Relaxed structures: P63mc MgTe(10-10) on Fd-3m Si(100)

3 cells of MgTe(10-10) on 7 of Si(100), with [1-21-3] along [01-3]; the film is strained by +3.3% and −1.6% in the plane and −0.9% along its normal. The learned potential PET-MAD placed the film on the substrate, for up to three pairs of terminations. DFT then relaxed up to 6 Å on each side of the interface, with the rest of the substrate held and the rest of the film rigid, and the same atoms of each slab alone.

The interface (14 H, 30 Mg, 119 Si and 30 Te atoms), relaxed in r2SCAN+rVV10:
193
Lattice="3.8403 7.6806 0 -11.5209 3.8403 0 0 0 56" pbc="T T F"
H -1.918 1.659 6.868
H -9.598 5.5 6.868
H -5.758 5.5 6.868
H -1.918 5.5 6.868
H 1.923 5.5 6.868
H -5.758 9.34 6.868
H -1.918 9.34 6.868
H -9.606 3.691 8.018
H -5.766 3.69 8.018
H -1.926 3.691 8.018
H -9.606 7.531 8.018
H -5.766 7.531 8.018
H -1.926 7.531 8.018
H 1.915 7.531 8.018
Si -5.761 2.223 8.241
Si -1.921 2.223 8.241
Si -9.601 6.063 8.241
Si -5.761 6.063 8.241
Si -1.921 6.063 8.241
Si 1.92 6.063 8.241
Si -5.761 9.904 8.241
Si -3.842 1.895 9.533
Si -0.001 1.895 9.533
Si -7.682 5.736 9.533
Si -3.842 5.736 9.533
Si -0.001 5.736 9.533
Si -7.682 9.576 9.533
Si -3.842 9.576 9.533
Si -7.68 3.818 10.889
Si -3.84 3.818 10.889
Si 0 3.818 10.889
Si -7.68 7.658 10.889
Si -3.84 7.658 10.889
Si 0 7.658 10.889
Si -7.68 11.498 10.889
Si -9.601 3.842 12.245
Si -5.761 3.842 12.245
Si -1.921 3.842 12.245
Si 1.92 3.842 12.245
Si -5.761 7.683 12.245
Si -1.921 7.683 12.245
Si 1.92 7.683 12.245
Si -5.76 1.92 13.6
Si -1.92 1.92 13.6
Si -9.601 5.76 13.6
Si -5.76 5.76 13.6
Si -1.92 5.76 13.6
Si 1.92 5.76 13.6
Si -5.76 9.601 13.6
Si -3.84 1.92 14.957
Si 0 1.92 14.957
Si -7.681 5.76 14.957
Si -3.84 5.76 14.957
Si 0 5.76 14.957
Si -7.681 9.601 14.957
Si -3.84 9.601 14.957
Si 0 0 16.315
Si -7.681 3.84 16.315
Si -3.84 3.84 16.315
Si 0 3.84 16.315
Si -7.681 7.681 16.315
Si -3.84 7.681 16.315
Si 0 7.681 16.315
Si -9.601 3.84 17.673
Si -5.76 3.84 17.673
Si -1.92 3.84 17.673
Si 1.92 3.84 17.673
Si -5.76 7.681 17.673
Si -1.92 7.681 17.673
Si 1.92 7.681 17.673
Si -5.76 1.92 19.031
Si -1.92 1.92 19.031
Si -9.601 5.76 19.031
Si -5.76 5.76 19.031
Si -1.92 5.76 19.031
Si 1.92 5.76 19.031
Si -5.76 9.601 19.031
Si -3.84 1.92 20.388
Si 0 1.92 20.388
Si -7.681 5.76 20.388
Si -3.84 5.76 20.388
Si 0 5.76 20.388
Si -7.681 9.601 20.388
Si -3.84 9.601 20.388
Si 0 0 21.746
Si -7.681 3.84 21.746
Si -3.84 3.84 21.746
Si 0 3.84 21.746
Si -7.681 7.681 21.746
Si -3.84 7.681 21.746
Si 0 7.681 21.746
Si -9.601 3.84 23.104
Si -5.76 3.84 23.104
Si -1.92 3.84 23.104
Si 1.92 3.84 23.104
Si -5.76 7.681 23.104
Si -1.92 7.681 23.104
Si 1.92 7.681 23.104
Si -5.76 1.92 24.462
Si -1.92 1.92 24.462
Si -9.601 5.76 24.462
Si -5.76 5.76 24.462
Si -1.92 5.76 24.462
Si 1.92 5.76 24.462
Si -5.76 9.601 24.462
Si -3.833 1.893 25.8
Si -0.004 1.958 25.806
Si -7.694 5.667 25.819
Si -3.841 5.768 25.837
Si -0.003 5.832 25.802
Si -7.661 9.525 25.837
Si -3.855 9.667 25.84
Si -11.467 3.829 27.104
Si -3.804 3.791 27.134
Si -0.044 3.935 27.124
Si -3.91 7.747 27.14
Si -7.658 7.53 27.193
Si -0.044 7.707 27.24
Si -7.681 3.844 27.343
Si -1.907 3.835 28.544
Si 1.857 3.769 28.461
Si -2.045 7.79 28.533
Si 1.972 7.809 28.486
Si -5.638 3.847 28.566
Si -5.751 7.58 28.606
Si -9.702 3.816 28.691
Si 2.769 5.77 29.244
Si -2.576 5.816 29.685
Si -10.454 5.813 29.785
Si -6.491 9.489 29.799
Si -5.435 1.955 29.945
Si -1.348 1.962 29.887
Si -5.003 5.708 29.887
Mg 0.53 8.751 31.465
Te -7.279 2.558 31.864
Te -1.188 6.305 31.888
Mg -7.457 8.424 32.108
Mg -5.272 4.547 32.244
Te -9.727 6.508 32.162
Mg -9.636 3.909 33.256
Mg -0.623 3.89 33.291
Te 3.071 6.888 33.252
Mg -3.078 7.894 33.369
Te -3.25 2.969 33.478
Te -5.673 6.913 33.627
Te -8.88 4.553 35.901
Te 0.126 4.605 35.913
Mg 2.558 6.071 35.882
Mg -3.877 2.186 36.046
Te -2.425 8.452 36.015
Mg -6.489 6.006 36.093
Te -1.817 0.777 37.277
Mg 0.599 2.187 37.275
Te -4.378 4.618 37.277
Mg -1.962 6.027 37.275
Te -6.938 8.458 37.277
Mg -4.522 9.868 37.275
Te -7.577 2.696 39.903
Mg -5.162 4.108 39.906
Te -10.137 6.537 39.903
Te -1.177 6.537 39.903
Mg -7.723 7.948 39.906
Mg 1.238 7.948 39.906
Te -3.098 2.697 41.188
Mg -9.642 4.107 41.186
Mg -0.682 4.107 41.186
Te -5.658 6.538 41.188
Mg -3.242 7.947 41.186
Te -8.218 10.378 41.188
Mg -3.882 2.187 43.817
Te -8.857 4.617 43.814
Te 0.103 4.617 43.814
Mg -6.442 6.028 43.817
Mg 2.518 6.028 43.817
Te -2.457 8.457 43.814
Mg 0.568 2.166 45.04
Mg -1.992 6.006 45.04
Mg -4.552 9.846 45.04
Te -1.845 0.76 45.125
Te -4.406 4.601 45.125
Te -6.966 8.441 45.125
Te -7.631 2.652 47.7
Te -10.191 6.492 47.7
Te -1.23 6.492 47.7
Mg -5.137 4.083 47.83
Mg -7.697 7.923 47.83
Mg 1.264 7.923 47.83
Mg -10.067 3.814 48.35
Mg -1.106 3.814 48.35
Mg -3.666 7.654 48.35
Te -3.275 2.539 49.215
Te -5.836 6.379 49.215
Te 3.125 6.379 49.215

The strained slab of P63mc MgTe(10-10) alone (30 Mg and 30 Te atoms), relaxed in r2SCAN+rVV10:
60
Lattice="3.8403 7.6806 0 -11.5209 3.8403 0 0 0 30.72" pbc="T T F"
Te 1.1 2.505 6.691
Te -1.46 6.346 6.691
Te -4.02 10.186 6.691
Mg -5.691 3.781 7.553
Mg -8.251 7.621 7.553
Mg 0.71 7.621 7.553
Mg -9.721 4.049 8.076
Mg -0.76 4.049 8.076
Mg -3.32 7.89 8.076
Te -3.255 2.619 8.206
Te -5.815 6.459 8.206
Te 3.146 6.459 8.206
Te -8.99 4.566 10.782
Te -0.029 4.566 10.782
Te -2.589 8.406 10.782
Mg -4.017 2.132 10.864
Mg -6.578 5.972 10.864
Mg 2.383 5.972 10.864
Te -1.921 0.744 12.092
Mg 0.495 2.153 12.09
Te -4.481 4.584 12.092
Mg -2.065 5.994 12.09
Te -7.041 8.424 12.092
Mg -4.625 9.834 12.09
Te -7.681 2.663 14.718
Te 1.28 2.663 14.718
Mg -5.266 4.074 14.721
Te -1.28 6.503 14.718
Mg -7.826 7.914 14.721
Mg 1.135 7.914 14.721
Te -3.201 2.664 16.002
Mg -9.746 4.073 16
Mg -0.785 4.073 16
Te -5.761 6.504 16.002
Te 3.199 6.504 16.002
Mg -3.345 7.914 16
Mg -3.986 2.154 18.631
Te -8.961 4.583 18.628
Te 0 4.583 18.628
Mg -6.546 5.994 18.631
Mg 2.415 5.994 18.631
Te -2.56 8.423 18.628
Te -1.949 0.727 19.939
Mg 0.465 2.132 19.855
Te -4.509 4.567 19.939
Mg -2.095 5.972 19.855
Te -7.069 8.407 19.939
Mg -4.656 9.812 19.855
Te -7.734 2.618 22.515
Te 1.226 2.618 22.515
Te -1.334 6.458 22.515
Mg -5.24 4.049 22.645
Mg -7.8 7.889 22.645
Mg 1.16 7.889 22.645
Mg -10.17 3.78 23.165
Mg -1.21 3.78 23.165
Mg -3.77 7.62 23.165
Te -3.379 2.505 24.029
Te -5.939 6.345 24.029
Te 3.022 6.345 24.029
